Relaxed point defects in MgSnO3 (R-3)

Each is one defect in a periodic cell, named by the atoms that it adds and removes. Nearby atoms may have rearranged, and its site needn't be the most stable one. Unless it was free, the lattice is the bulk crystal's, which may come from another functional.

Sn in place of one O atom (Mg16O47Sn17, charge -4), loosely relaxed in r2SCAN:
80
Lattice="-5.2651 -9.1195 0 -10.5302 0 0 -5.2651 -3.0398 -9.4016" pbc="T T T"
Sn -15.711 -9.147 -9.181
Sn -13.095 -4.607 -9.219
Sn -7.905 -4.597 -9.17
Sn -10.551 -9.222 -8.687
O -15.005 -10.908 -8.451
O -12.302 -2.979 -8.36
O -6.989 -3.011 -8.433
O -19.741 -10.824 -8.298
O -17.533 -9.272 -8.268
O -15.088 -7.437 -8.258
O -12.084 -6.093 -8.265
O -6.822 -6.08 -8.307
O -14.887 -4.834 -8.297
O -9.724 -4.753 -8.301
O -13.152 -9.256 -8.23
O -9.576 -7.32 -8.186
Mg -7.799 -7.592 -7.363
Mg -10.622 -3.239 -7.446
Mg -5.012 -3.245 -7.45
Mg -13.201 -7.515 -7.335
Mg -18.342 -10.614 -6.791
Mg -14.136 -10.411 -6.798
Mg -15.777 -6.126 -6.766
Mg -10.463 -6.06 -6.747
Sn -11.704 -10.648 -6.246
O -6.063 -4.542 -6.002
O -14.026 -3.066 -5.961
O -9.073 -3.149 -5.964
O -16.425 -10.69 -5.926
O -11.348 -4.397 -5.895
O -8.5 -8.88 -5.837
O -14.152 -8.738 -5.817
O -16.814 -7.54 -5.833
O -11.628 -7.366 -5.8
O -13.983 -6.173 -5.843
O -8.636 -6.146 -5.838
Sn -13.16 -4.548 -4.984
Sn -7.8 -4.462 -5.028
Sn -10.405 -8.952 -4.913
Sn -15.86 -9.024 -4.844
Sn -10.512 -3.044 -4.462
Sn -13.154 -7.556 -4.378
Sn -7.846 -7.481 -4.415
Sn -5.202 -2.896 -4.323
O -9.494 -4.546 -3.582
O -12.325 -3.141 -3.576
O -9.753 -1.362 -3.561
O -6.856 -9.044 -3.496
O -9.66 -7.639 -3.53
O -12.386 -5.862 -3.525
O -7.061 -5.871 -3.537
O -4.178 -4.49 -3.512
O -7.206 -3.22 -3.491
O -14.982 -7.705 -3.444
O -4.348 -1.237 -3.369
O -12.135 -8.945 -3.339
Mg -10.53 -6.033 -2.687
Mg -7.876 -1.486 -2.728
Mg -2.565 -1.491 -2.642
Mg -5.252 -6.041 -2.479
Mg -7.888 -4.562 -2.077
Mg -15.776 -9.099 -1.966
Mg -10.495 -9.125 -1.98
Mg -13.154 -4.58 -2.035
O -8.96 -6.134 -1.266
O -6.064 -4.635 -1.27
O -13.917 -9.314 -1.198
O -8.636 -9.265 -1.177
O -6.101 -7.478 -1.237
O -11.317 -7.401 -1.237
O -14.159 -6.082 -1.16
O -11.285 -4.709 -1.209
O -8.704 -2.912 -1.2
O -3.391 -2.901 -1.192
O -11.536 -1.582 -1.239
O -6.259 -1.604 -1.199
Sn -13.118 -7.596 -0.364
Sn -7.841 -7.614 -0.28
Sn -5.218 -3.161 -0.289
Sn -10.521 -3.065 -0.32

Sn in place of one O atom (Mg16O47Sn17, charge +1, atomic moments summing to 0.8 μB), loosely relaxed in r2SCAN:
80
Lattice="-5.2651 -9.1195 0 -10.5302 0 0 -5.2651 -3.0398 -9.4016" pbc="T T T"
Sn -15.803 -9.138 -9.229
Sn -10.461 -9.092 -9.17
Sn -13.099 -4.609 -9.213
Sn -7.81 -4.584 -9.136
O -14.847 -10.736 -8.379
O -6.879 -2.933 -8.351
O -17.591 -9.294 -8.271
O -12.285 -9.224 -8.264
O -14.991 -7.532 -8.288
O -6.779 -6.093 -8.259
O -12.04 -6.046 -8.269
O -14.869 -4.871 -8.275
O -9.638 -4.781 -8.265
O -12.421 -2.926 -8.269
O -9.482 -10.621 -8.217
O -9.712 -7.469 -8.231
Mg -10.65 -3.302 -7.503
Mg -4.988 -3.265 -7.49
Mg -7.848 -7.596 -7.356
Mg -13.145 -7.512 -7.358
Mg -18.347 -10.585 -6.73
Mg -15.775 -6.122 -6.744
Mg -10.5 -6.082 -6.728
Mg -14.548 -10.49 -6.537
Sn -12.071 -10.573 -6.415
O -16.434 -10.652 -5.883
O -13.963 -6.185 -5.852
O -8.657 -6.19 -5.857
O -11.39 -4.383 -5.902
O -6.046 -4.406 -5.931
O -9.13 -3.213 -5.917
O -14.155 -3.03 -5.92
O -8.509 -8.899 -5.826
O -14.153 -8.761 -5.829
O -16.824 -7.522 -5.787
O -11.618 -7.465 -5.826
Sn -10.386 -9.007 -5.004
Sn -13.174 -4.552 -4.995
Sn -7.863 -4.522 -5.015
Sn -15.876 -8.968 -4.768
Sn -13.138 -7.553 -4.398
Sn -7.882 -7.5 -4.393
Sn -10.551 -3.067 -4.408
Sn -5.195 -2.993 -4.412
O -12.121 -9.092 -3.557
O -12.369 -3.153 -3.577
O -7.097 -3.155 -3.603
O -9.761 -1.369 -3.567
O -9.7 -7.714 -3.535
O -12.386 -5.878 -3.533
O -7.088 -5.863 -3.533
O -9.457 -4.538 -3.549
O -4.196 -4.502 -3.542
O -4.425 -1.337 -3.486
O -6.868 -9.004 -3.419
O -14.935 -7.712 -3.422
Mg -10.527 -6.057 -2.718
Mg -5.241 -6.03 -2.666
Mg -7.897 -1.5 -2.717
Mg -2.605 -1.504 -2.641
Mg -10.49 -9.124 -2.056
Mg -13.136 -4.551 -2.053
Mg -7.867 -4.567 -2.058
Mg -15.781 -9.096 -1.926
O -13.929 -9.281 -1.15
O -11.354 -7.448 -1.224
O -6.044 -7.395 -1.153
O -14.17 -6.092 -1.163
O -8.906 -6.131 -1.17
O -11.274 -4.71 -1.221
O -5.99 -4.678 -1.187
O -8.664 -2.899 -1.219
O -3.371 -2.892 -1.165
O -11.516 -1.576 -1.176
O -6.256 -1.544 -1.181
O -8.616 -9.276 -1.122
Sn -13.147 -7.614 -0.29
Sn -10.476 -3.092 -0.31
Sn -5.191 -3.049 -0.298
Sn -7.852 -7.612 -0.249

Sn in place of one O atom (Mg16O47Sn17, charge -3, atomic moments summing to 0.7 μB), loosely relaxed in r2SCAN:
80
Lattice="-5.2651 -9.1195 0 -10.5302 0 0 -5.2651 -3.0398 -9.4016" pbc="T T T"
Sn -15.736 -9.146 -9.206
Sn -13.094 -4.611 -9.212
Sn -7.887 -4.592 -9.166
Sn -10.542 -9.212 -8.763
O -15.014 -10.906 -8.475
O -6.971 -2.995 -8.419
O -19.773 -10.828 -8.273
O -17.545 -9.28 -8.272
O -15.097 -7.454 -8.258
O -12.076 -6.086 -8.258
O -6.821 -6.084 -8.302
O -14.883 -4.853 -8.296
O -9.704 -4.764 -8.29
O -12.308 -2.979 -8.348
O -13.141 -9.245 -8.242
O -9.601 -7.351 -8.204
Mg -10.617 -3.251 -7.456
Mg -5.023 -3.277 -7.454
Mg -7.806 -7.597 -7.366
Mg -13.207 -7.507 -7.338
Mg -18.326 -10.619 -6.788
Mg -14.2 -10.395 -6.812
Mg -15.78 -6.131 -6.762
Mg -10.468 -6.065 -6.746
Sn -11.744 -10.586 -6.297
O -6.058 -4.527 -5.999
O -14.038 -3.069 -5.963
O -9.054 -3.133 -5.959
O -16.399 -10.675 -5.932
O -11.343 -4.39 -5.891
O -8.481 -8.887 -5.834
O -14.135 -8.749 -5.798
O -16.802 -7.543 -5.817
O -11.624 -7.364 -5.785
O -13.982 -6.173 -5.836
O -8.632 -6.155 -5.843
Sn -13.156 -4.547 -4.979
Sn -7.804 -4.471 -5.028
Sn -10.377 -8.942 -4.927
Sn -15.849 -9.02 -4.822
Sn -10.507 -3.038 -4.466
Sn -13.148 -7.548 -4.375
Sn -7.839 -7.481 -4.412
Sn -5.193 -2.899 -4.372
O -9.477 -4.535 -3.588
O -12.321 -3.135 -3.587
O -9.747 -1.364 -3.556
O -6.846 -9.031 -3.474
O -9.656 -7.643 -3.531
O -12.397 -5.86 -3.51
O -7.059 -5.866 -3.532
O -4.186 -4.477 -3.512
O -7.167 -3.206 -3.509
O -12.128 -8.99 -3.402
O -14.967 -7.702 -3.428
O -4.362 -1.245 -3.391
Mg -10.528 -6.027 -2.702
Mg -7.879 -1.496 -2.712
Mg -2.572 -1.493 -2.645
Mg -5.25 -6.032 -2.497
Mg -7.878 -4.567 -2.068
Mg -10.498 -9.128 -1.994
Mg -13.167 -4.58 -2.022
Mg -15.778 -9.09 -1.944
O -11.348 -7.409 -1.258
O -8.97 -6.139 -1.276
O -13.914 -9.314 -1.193
O -8.633 -9.271 -1.178
O -6.09 -7.45 -1.194
O -11.291 -4.707 -1.218
O -6.062 -4.68 -1.193
O -8.696 -2.916 -1.202
O -3.391 -2.897 -1.19
O -11.533 -1.581 -1.23
O -6.26 -1.602 -1.198
O -14.194 -6.08 -1.113
Sn -13.128 -7.606 -0.338
Sn -7.865 -7.614 -0.28
Sn -10.517 -3.072 -0.32
Sn -5.214 -3.141 -0.289
